Relaxed structures: Re(0001) on TaC(110) (rock salt structure)

The metal film is strained to fit the substrate, and the learned potential PET-MAD placed it. DFT then relaxed the substrate's upper half and the film's two nearest planes, with the rest of the film rigid.

The strained film alone (56 Re atoms), relaxed in r2SCAN+rVV10:
56
Lattice="0 4.4543 0 -18.8978 0 0 0 0 28.088" pbc="T T F"
Re -18.447 0.129 15.431
Re -15.751 0.131 15.43
Re -13.041 0.129 15.429
Re -10.345 0.129 15.427
Re -7.649 0.128 15.428
Re -4.953 0.128 15.429
Re -2.253 0.128 15.429
Re -17.098 2.372 15.882
Re -14.399 2.371 15.883
Re -11.7 2.37 15.879
Re -8.999 2.37 15.881
Re -6.299 2.369 15.881
Re -3.599 2.369 15.879
Re -0.9 2.37 15.879
Re -17.097 0.058 17.706
Re -14.399 0.058 17.709
Re -11.699 0.057 17.704
Re -8.999 0.057 17.715
Re -6.299 0.057 17.709
Re -3.599 0.056 17.701
Re -0.899 0.057 17.705
Re -18.448 2.322 18.201
Re -15.748 2.324 18.202
Re -13.047 2.322 18.201
Re -10.349 2.321 18.201
Re -7.648 2.321 18.201
Re -4.948 2.321 18.201
Re -2.25 2.321 18.201
Re -17.098 1.547 20.356
Re -14.398 1.547 20.356
Re -11.698 1.547 20.356
Re -8.999 1.547 20.356
Re -6.299 1.547 20.356
Re -3.599 1.547 20.356
Re -0.9 1.547 20.356
Re -18.448 3.774 20.356
Re -15.748 3.774 20.356
Re -13.048 3.774 20.356
Re -10.348 3.774 20.356
Re -7.649 3.774 20.356
Re -4.949 3.774 20.356
Re -2.249 3.774 20.356
Re -17.098 0.062 22.581
Re -14.398 0.062 22.581
Re -11.698 0.062 22.581
Re -8.999 0.062 22.581
Re -6.299 0.062 22.581
Re -3.599 0.062 22.581
Re -0.9 0.062 22.581
Re -18.448 2.289 22.581
Re -15.748 2.289 22.581
Re -13.048 2.289 22.581
Re -10.348 2.289 22.581
Re -7.649 2.289 22.581
Re -4.949 2.289 22.581
Re -2.249 2.289 22.581

The substrate's slab alone (36 C and 36 Ta atoms), relaxed in r2SCAN+rVV10:
72
Lattice="0 4.4543 0 -18.8978 0 0 0 0 28.088" pbc="T T F"
C -15.748 2.229 5.5
C -12.598 2.229 5.5
C -9.448 2.229 5.5
C -6.299 2.229 5.5
C -3.149 2.229 5.5
C 0 2.229 5.5
Ta -15.748 0.002 5.689
Ta -12.598 0.002 5.689
Ta -9.448 0.002 5.689
Ta -6.299 0.002 5.689
Ta -3.149 0.002 5.689
Ta 0 0.002 5.689
Ta -17.322 2.229 6.974
Ta -14.173 2.229 6.974
Ta -11.023 2.229 6.974
Ta -7.873 2.229 6.974
Ta -4.724 2.229 6.974
Ta -1.574 2.229 6.974
C -17.323 0.002 7.067
C -14.173 0.002 7.067
C -11.023 0.002 7.067
C -7.874 0.002 7.067
C -4.724 0.002 7.067
C -1.574 0.002 7.067
Ta -15.748 0 8.652
Ta -12.599 0 8.652
Ta -9.449 0 8.652
Ta -6.299 0 8.652
Ta -3.15 0 8.652
Ta 0 0 8.652
C -15.748 2.227 8.652
C -12.599 2.227 8.652
C -9.449 2.227 8.652
C -6.299 2.227 8.652
C -3.15 2.227 8.652
C 0 2.227 8.652
C -17.323 4.453 10.23
C -14.173 4.453 10.23
C -11.024 4.453 10.23
C -7.874 4.453 10.23
C -4.724 4.453 10.23
C -1.575 4.453 10.23
Ta -17.323 2.226 10.256
Ta -14.174 2.226 10.256
Ta -11.024 2.226 10.256
Ta -7.874 2.226 10.256
Ta -4.725 2.226 10.256
Ta -1.575 2.226 10.256
C -15.748 2.227 11.825
C -12.599 2.227 11.825
C -9.449 2.227 11.825
C -6.299 2.227 11.825
C -3.15 2.227 11.825
C 0 2.227 11.825
Ta -15.748 0 11.908
Ta -12.599 0 11.908
Ta -9.449 0 11.908
Ta -6.299 0 11.908
Ta -3.15 0 11.908
Ta 0 0 11.908
Ta -17.323 2.227 13.203
Ta -14.174 2.227 13.203
Ta -11.024 2.227 13.203
Ta -7.874 2.227 13.203
Ta -4.725 2.227 13.203
Ta -1.575 2.227 13.203
C -17.323 4.454 13.389
C -14.174 4.454 13.389
C -11.024 4.454 13.389
C -7.874 4.454 13.389
C -4.725 4.454 13.389
C -1.575 4.454 13.389

The strained film alone (56 Re atoms), relaxed in r2SCAN+rVV10:
56
Lattice="0 4.4543 0 -18.8978 0 0 0 0 28.088" pbc="T T F"
Re -16.82 1.793 15.551
Re -14.12 1.793 15.551
Re -11.42 1.793 15.551
Re -8.721 1.793 15.551
Re -6.021 1.793 15.551
Re -3.321 1.793 15.551
Re -0.622 1.793 15.551
Re -18.17 4.02 15.551
Re -15.47 4.02 15.551
Re -12.77 4.02 15.551
Re -10.071 4.02 15.551
Re -7.371 4.02 15.551
Re -4.671 4.02 15.551
Re -1.971 4.02 15.551
Re -16.82 0.272 17.717
Re -14.12 0.272 17.717
Re -11.42 0.272 17.717
Re -8.72 0.272 17.717
Re -6.021 0.272 17.717
Re -3.321 0.272 17.717
Re -0.621 0.272 17.717
Re -18.169 2.499 17.717
Re -15.47 2.499 17.717
Re -12.77 2.499 17.717
Re -10.07 2.499 17.717
Re -7.371 2.499 17.717
Re -4.671 2.499 17.717
Re -1.971 2.499 17.717
Re -16.818 1.765 20.081
Re -14.118 1.765 20.081
Re -11.419 1.765 20.081
Re -8.719 1.765 20.081
Re -6.019 1.765 20.081
Re -3.32 1.765 20.081
Re -0.62 1.765 20.081
Re -18.168 3.993 20.081
Re -15.468 3.993 20.081
Re -12.768 3.993 20.081
Re -10.069 3.993 20.081
Re -7.369 3.993 20.081
Re -4.669 3.993 20.081
Re -1.97 3.993 20.081
Re -16.818 0.281 22.305
Re -14.118 0.281 22.305
Re -11.419 0.281 22.305
Re -8.719 0.281 22.305
Re -6.019 0.281 22.305
Re -3.32 0.281 22.305
Re -0.62 0.281 22.305
Re -18.168 2.508 22.305
Re -15.468 2.508 22.305
Re -12.768 2.508 22.305
Re -10.069 2.508 22.305
Re -7.369 2.508 22.305
Re -4.669 2.508 22.305
Re -1.97 2.508 22.305
